Relaxed surfaces of CaLaCoNbO6 (Pc)

Miller indices refer to the conventional cell with roughly a = 5.6 Å, b = 5.7 Å, c = 9.7 Å, beta = 124.7°. A slab's termination, or an adsorbate's site, needn't be the most stable one. Unless it was free, the lattice is the bulk crystal's, which may come from another functional.

A (010) slab (8 Ca, 8 Co, 8 La, 8 Nb and 48 O atoms), relaxed in r2SCAN:
80
Lattice="9.6103 0 0 3.2883 9.0579 0 0 0 27.3706" pbc="T T F"
O 8.258 4.513 7.957
O 5.097 9.042 7.957
O 10.471 2.756 8.534
O 7.31 7.285 8.534
Nb 1.735 1.26 9.244
La 8.208 2.498 9.201
Nb 8.184 5.789 9.244
La 5.047 7.027 9.201
O 3.53 1.968 9.346
O 9.979 6.497 9.346
O 9.243 0.394 9.609
O 6.082 4.923 9.609
Co 4.848 3.395 9.736
Co 11.297 7.924 9.736
Ca 11.108 4.486 9.908
Ca 7.947 9.015 9.908
O 6.12 2.085 10.395
O 2.959 6.614 10.395
O 8.692 4.295 10.624
O 5.531 8.824 10.624
O 3.721 4.192 11.079
O 10.17 8.721 11.079
O 1.196 2.275 11.167
O 7.645 6.804 11.167
Ca 0.16 0.214 11.938
Ca 6.609 4.743 11.938
O 4.531 0.516 12.161
Nb 6.393 1.246 12.211
O 10.98 5.045 12.161
Nb 3.232 5.775 12.211
Co 9.6 3.494 12.337
Co 6.439 8.023 12.337
O 8.225 1.929 12.364
O 5.064 6.458 12.364
La 3.105 2.384 12.527
La 9.555 6.913 12.527
O 5.736 2.797 13.208
O 12.185 7.326 13.208
O 1.891 0.144 13.537
O 8.34 4.673 13.537
O 6.696 0.144 13.833
O 3.535 4.673 13.833
O 10.541 2.797 14.162
O 7.38 7.326 14.162
La 7.91 2.384 14.844
La 4.749 6.913 14.844
O 3.42 1.929 15.006
Co 4.795 3.494 15.034
O 9.869 6.458 15.006
Co 11.245 8.023 15.034
O 9.336 0.516 15.21
Nb 1.588 1.246 15.159
O 6.175 5.045 15.21
Nb 8.038 5.775 15.159
Ca 4.965 0.214 15.432
Ca 1.804 4.743 15.432
O 6.001 2.275 16.204
O 2.84 6.804 16.204
O 8.526 4.192 16.292
O 5.365 8.721 16.292
O 3.887 4.295 16.746
O 10.336 8.824 16.746
O 1.315 2.085 16.976
O 7.764 6.614 16.976
Ca 6.303 4.486 17.462
Ca 12.752 9.015 17.462
Co 9.653 3.395 17.635
Co 6.492 7.924 17.635
O 4.438 0.394 17.761
O 10.887 4.923 17.761
O 8.335 1.968 18.025
O 5.174 6.497 18.025
Nb 6.54 1.26 18.127
Nb 3.379 5.789 18.127
La 3.403 2.498 18.169
La 9.853 7.027 18.169
O 5.665 2.756 18.837
O 12.115 7.285 18.837
O 3.453 4.513 19.413
O 9.902 9.042 19.413

A (011) slab (12 Ca, 12 Co, 12 La, 12 Nb and 72 O atoms), relaxed in r2SCAN with the first 44 atoms held:
120
Lattice="11.0459 0 0 5.5003 9.7062 0 0 0 29.4611" pbc="T T F"
Co 5.625 0.967 12.421
Co 11.148 0.967 12.421
Co 8.375 5.834 12.44
Co 13.898 5.834 12.44
O 4.544 6.866 13.183
O 10.067 6.866 13.183
La 8.417 8.921 13.377
La 13.94 8.921 13.377
O 3.324 4.081 13.465
O 8.847 4.081 13.465
O 3.971 1.371 13.636
O 9.494 1.371 13.636
O 1.275 2.228 13.587
O 6.798 2.228 13.587
La 5.667 4.37 13.797
La 11.19 4.37 13.797
O 6.074 9.143 13.756
O 11.597 9.143 13.756
O 7.218 6.543 14.045
O 12.741 6.543 14.045
Nb 2.858 2.604 14.721
Nb 8.381 2.604 14.721
Nb 5.608 7.483 14.756
Nb 11.131 7.483 14.756
O 9.549 8.438 15.474
O 15.072 8.438 15.474
Ca 5.552 0.863 15.628
Ca 11.075 0.863 15.628
O 5.091 5.839 15.737
O 10.614 5.839 15.737
O 4.468 2.979 15.838
O 9.991 2.979 15.838
O 7.317 3.899 15.807
O 12.84 3.899 15.807
O 2.341 1.152 15.967
O 7.864 1.152 15.967
Ca 8.302 6.069 16.118
Ca 13.825 6.069 16.118
O 6.721 8.118 16.271
O 12.244 8.118 16.271
Co 5.625 4.275 17.021
Co 11.148 4.275 17.021
Co 8.375 9.142 17.041
Co 13.898 9.142 17.041
Co 5.486 7.59 8.519
Co 11.01 7.59 8.519
O 4.625 3.638 8.634
O 10.148 3.638 8.634
La 8.412 5.235 8.734
La 13.935 5.235 8.734
O 3.618 0.593 8.752
O 9.141 0.593 8.752
O 9.223 7.459 8.819
O 14.746 7.459 8.819
O 6.768 8.818 8.836
O 12.291 8.818 8.836
La 5.754 1.211 9.237
La 11.278 1.211 9.237
O 6.159 5.912 9.194
O 11.682 5.912 9.194
O 7.211 3.306 9.528
O 12.734 3.306 9.528
Nb 8.473 9.034 9.976
Nb 13.996 9.034 9.976
Nb 5.585 4.219 10.188
Nb 11.108 4.219 10.188
O 3.938 5.12 10.818
O 9.462 5.12 10.819
O 1.892 0.608 11.07
O 7.415 0.608 11.07
O 10.08 9.348 11.106
O 15.603 9.348 11.106
O 5.123 2.556 11.184
O 10.646 2.556 11.184
Ca 5.704 7.241 11.31
Ca 11.227 7.241 11.31
O 7.938 7.616 11.348
O 13.461 7.616 11.348
Ca 2.79 2.76 11.553
Ca 8.313 2.76 11.553
O 6.663 4.934 11.71
O 12.186 4.933 11.71
O 4.539 0.566 17.783
O 10.062 0.566 17.783
La 2.963 2.564 17.948
La 8.486 2.564 17.948
O 8.817 7.392 18.031
O 14.34 7.392 18.031
O 3.936 4.658 18.139
O 9.459 4.658 18.139
O 6.766 5.503 18.168
O 12.289 5.503 18.168
O 6.148 2.726 18.35
O 11.671 2.726 18.35
La 5.622 7.643 18.461
La 11.145 7.643 18.461
O 1.686 0.115 18.642
O 7.209 0.115 18.642
Nb 5.649 1.063 19.423
Nb 11.172 1.063 19.423
Nb 8.365 5.979 19.435
Nb 13.888 5.979 19.435
Ca 5.56 4.333 19.946
Ca 11.083 4.333 19.946
O 4.252 2.298 20.186
O 9.775 2.298 20.186
O 4.493 6.273 20.231
O 10.016 6.273 20.231
O 10.411 9.247 20.219
O 15.934 9.247 20.219
O 7.27 7.236 20.279
O 12.793 7.236 20.279
O 7.807 4.428 20.564
O 13.329 4.428 20.564
Ca 8.231 9.176 20.608
Ca 13.754 9.176 20.608
O 1.413 1.336 21.014
O 6.936 1.337 21.014
Co 2.574 2.697 20.984
Co 8.097 2.697 20.984

A (10-1) slab (8 Ca, 8 Co, 8 La, 8 Nb and 48 O atoms), relaxed in r2SCAN with the first 32 atoms held:
80
Lattice="5.6663 0 0 0 15.7613 0 0 0 26.2572" pbc="T T F"
O 4.429 7.808 11.29
O 4.429 15.688 11.29
La 1.676 3.909 11.708
La 1.676 11.79 11.708
Co 4.238 1.951 11.756
Nb 4.272 5.878 11.761
Ca 1.115 7.875 11.834
Co 4.238 9.831 11.756
Nb 4.272 13.758 11.761
Ca 1.115 15.756 11.834
O 4.108 3.972 12.284
O 4.108 11.852 12.284
O 2.634 6.298 12.824
O 2.634 14.178 12.824
O 2.521 1.593 12.914
O 2.521 9.473 12.914
O 5.412 6.238 13.343
O 5.412 14.118 13.343
O 5.46 1.573 13.411
O 5.46 9.454 13.411
O 1.237 3.875 14.052
O 1.237 11.756 14.052
Nb 1.395 1.945 14.523
Co 1.429 5.899 14.518
La 3.991 7.858 14.469
Nb 1.395 9.826 14.523
Co 1.429 13.78 14.518
La 3.991 15.738 14.469
Ca 4.551 3.943 14.596
Ca 4.551 11.823 14.596
O 1.558 0.039 15.046
O 1.558 7.92 15.046
O 5.212 1.902 8.112
O 5.088 5.935 8.089
O 5.212 9.783 8.112
O 5.088 13.815 8.089
O 1.64 3.797 8.438
O 1.64 11.678 8.438
Ca 4.01 3.963 8.718
Ca 4.01 11.844 8.718
O 1.627 0.09 8.904
Co 1.115 5.756 8.918
La 4.073 7.742 8.919
O 1.627 7.971 8.904
Co 1.115 13.636 8.918
La 4.073 15.622 8.919
Nb 1.198 2.017 9.017
Nb 1.198 9.897 9.017
O 3 2.24 10.07
O 3 10.12 10.07
O 3.1 5.579 10.174
O 3.1 13.46 10.174
O 0.343 2.17 10.68
O 0.343 10.051 10.68
O 0.295 5.612 10.752
O 0.295 13.493 10.752
O 3.132 2.261 15.408
O 3.132 10.142 15.408
O 3.164 5.455 15.683
O 3.164 13.335 15.683
O 0.13 5.544 16.089
O 0.13 13.425 16.088
O 0.208 2.284 16.162
O 0.208 10.165 16.162
Co 4.039 1.875 17.101
O 4.621 7.814 17.149
Co 4.039 9.756 17.101
O 4.621 15.695 17.149
Nb 4.147 5.947 17.279
Nb 4.147 13.827 17.279
Ca 1.3 0.205 17.377
Ca 1.3 8.085 17.377
La 1.343 4.043 17.547
La 1.343 11.924 17.547
O 2.475 2.058 18.063
O 2.448 6.18 18.112
O 2.475 9.939 18.063
O 2.448 14.061 18.112
O 4.866 4.623 18.367
O 4.866 12.503 18.367

A (11-3) slab (16 Ca, 16 Co, 16 La, 16 Nb and 96 O atoms), relaxed in r2SCAN with the first 64 atoms held:
160
Lattice="11.1788 0 0 -0.2645 15.8231 0 0 0 27.0663" pbc="T T F"
O 7.604 5.202 11.572
O 7.472 13.113 11.572
Ca 5.009 0.903 11.994
La 5.001 4.978 11.969
Ca 4.877 8.814 11.994
La 4.869 12.89 11.969
O 2.634 1.113 12.103
Co 2.083 3.141 12.107
Co 7.66 3.158 12.119
O 1.571 5.157 12.1
Nb 2.029 7.086 12.114
Nb 7.596 7.117 12.136
O 2.502 9.024 12.103
Co 1.95 11.052 12.107
Co 7.528 11.069 12.119
O 1.438 13.069 12.1
Nb 1.896 14.998 12.114
Nb 7.463 15.029 12.136
La 10.328 5.345 12.224
La 10.196 13.256 12.224
Ca 10.292 1.33 12.291
Ca 10.16 9.241 12.291
O 7.728 1.129 12.623
O 7.596 9.04 12.623
O 9.417 3.38 13.221
O 5.982 6.802 13.244
O 0.377 7.488 13.162
O 9.284 11.291 13.221
O 5.85 14.714 13.244
O 0.244 15.4 13.162
O 3.646 3.633 13.397
O 3.513 11.545 13.397
O 8.766 6.658 13.669
O 8.634 14.57 13.669
O 0.912 2.842 13.815
O 6.47 3.56 13.804
O 3.033 6.859 13.809
O 0.78 10.754 13.815
O 6.338 11.471 13.804
O 2.901 14.77 13.809
O 4.864 1.3 14.36
O 4.732 9.212 14.36
La 2.262 1.077 14.758
Ca 2.137 4.913 14.783
La 2.129 8.988 14.758
Ca 2.005 12.824 14.783
O 10.01 1.256 14.889
Nb 4.856 3.216 14.924
Nb 10.468 3.185 14.903
O 10.94 5.123 14.891
Co 4.788 7.168 14.907
Co 10.389 7.151 14.896
O 9.877 9.167 14.889
Nb 4.724 11.128 14.924
Nb 10.335 11.096 14.903
O 10.808 13.034 14.891
Co 4.655 15.08 14.907
Co 10.257 15.063 14.896
La 7.588 1.443 15.013
La 7.456 9.355 15.013
Ca 7.42 5.34 15.08
Ca 7.288 13.251 15.08
O 4.856 5.139 15.412
O 4.724 13.051 15.412
O 9.13 3.281 7.927
O 8.998 11.192 7.927
O 6.394 2.809 8.179
O 6.262 10.72 8.179
O 0.996 3.305 8.383
O 8.569 6.889 8.433
O 0.864 11.216 8.383
O 8.436 14.8 8.433
La 8.057 1.037 8.95
La 7.925 8.948 8.95
O 10.587 1.12 9.01
Ca 7.785 4.879 9.036
O 10.455 9.031 9.01
Ca 7.653 12.79 9.036
Nb 10.431 3.117 9.182
Nb 10.299 11.029 9.182
O 4.409 1.113 9.254
O 4.277 9.024 9.254
Nb 5.048 2.997 9.388
O 5.309 5.067 9.369
Co 10.238 7.031 9.411
Nb 4.916 10.908 9.388
O 5.176 12.979 9.369
Co 10.106 14.942 9.411
La 1.903 1.437 9.537
Co 4.917 7.033 9.54
La 1.771 9.348 9.537
Co 4.784 14.945 9.54
Ca 1.691 5.01 9.697
Ca 1.559 12.922 9.697
O 10.485 5.041 9.796
O 10.353 12.953 9.796
O 3.261 3.456 10.227
O 3.129 11.368 10.227
O 1.06 7.197 10.347
O 0.928 15.109 10.347
O 8.886 2.724 10.526
O 8.754 10.636 10.526
O 6.432 7.636 10.561
O 6.3 15.548 10.561
O 0.523 2.71 10.976
O 5.91 2.821 11.027
O 3.686 6.753 11.031
O 0.391 10.622 10.976
O 5.778 10.732 11.027
O 3.553 14.664 11.031
O 9.267 7.415 11.162
O 9.135 15.327 11.162
O 3.194 2.946 15.909
O 8.761 3.601 15.944
O 3.062 10.858 15.909
O 8.629 11.513 15.944
O 6.545 7.366 16.025
O 6.412 15.278 16.025
O 0.761 7.553 16.078
O 0.629 15.465 16.078
O 5.998 2.693 16.512
O 3.582 7.589 16.542
O 5.866 10.605 16.512
O 3.449 15.5 16.542
O 0.186 3.017 16.66
O 9.215 6.915 16.708
O 0.054 10.928 16.66
O 9.083 14.826 16.708
O 1.937 5.277 17.245
O 1.805 13.189 17.245
Ca 10.617 0.934 17.381
La 10.722 5.282 17.404
Ca 10.485 8.845 17.381
La 10.589 13.194 17.404
Co 7.593 3.298 17.479
Co 7.461 11.21 17.479
O 8.218 1.283 17.656
Co 2.215 3.28 17.656
Nb 7.432 7.295 17.659
O 8.085 9.195 17.656
Co 2.083 11.191 17.656
Nb 7.299 15.207 17.659
O 7.293 5.259 17.822
O 7.16 13.17 17.822
La 4.598 5.427 17.947
Nb 1.979 7.361 17.876
La 4.466 13.338 17.947
Nb 1.846 15.273 17.876
O 2.017 1.339 18.011
Ca 4.544 1.377 18.05
O 1.884 9.251 18.011
Ca 4.412 9.288 18.05
O 3.883 3.469 18.617
O 3.751 11.381 18.617
O 0.238 7.054 18.663
O 0.105 14.966 18.663
O 6.021 7.61 18.764
O 5.888 15.521 18.764
O 3.251 6.96 19.133
O 3.119 14.872 19.133
